Cs3Hg3P2 (R-3m)

This crystal was derived from Cs3Ag3P2 (R-3m; itself a constructed crystal) by replacing Ag by Hg.

VASP relaxed the cell in r2SCAN, with PBE PAW potentials (P, Cs_sv, Hg), a 450 eV cutoff, Gaussian smearing of 0.1 eV. That geometry also served for the hybrid HSE06 (VASP). A copy was also relaxed with PBEsol (VASP).

Computing times, on virtual CPUs of a shared Intel Xeon server
Method | k-points | One run
r2SCAN (VASP) | 7×7×7 | not given
r2SCAN (GPAW) | 7×7×7 | 6.1 min on 8 CPUs
PBEsol (VASP) | 7×7×7 | not given
mTASK (VASP) | 7×7×7 | not given
HSE06 (VASP) | 6×6×6 | not given
One run is the wall time to compute the 8-atom cell from scratch, at fixed geometry with those k-points, plus any analysis of its bands, orbitals and charges, which differs between methods. HSE06 (VASP) takes its exact exchange from every second k-point along each axis.

A machine-learned potential finds that this structure, once disturbed, distorts and gains at least 174 meV per atom. The formation energy's elemental references include orthorhombic P. HSE06 tends to make a metal's bands too wide and its moments too large, so a GGA is often nearer to measurement. The density of states is a broadened average over interpolated bands, and can be 20% or more from the value at the Fermi level itself.

The crystal is trigonal, R-3m (No. 166, hexagonal axes), with a = 6.433 Å, c = 22.293 Å. Its sites are P 6c (0, 0, 0.2467); Hg 9d (0, 1/2, 1/2); Cs 3a (0, 0, 0), 6c (0, 0, 0.4067).

Formation energy (eV/atom): r2SCAN gives −0.086, PBEsol gives −0.093
Volume per atom (Å³): r2SCAN gives 33.29, PBEsol gives 31.60
Density of states at E_F (states/eV per atom): r2SCAN gives 0.85, HSE06 gives 0.70, PBEsol gives 0.75

It has no band gap in r2SCAN. It has none in HSE06 either. The machine-learned potential SevenNet-0 has no result, as it relaxes the crystal to another structure.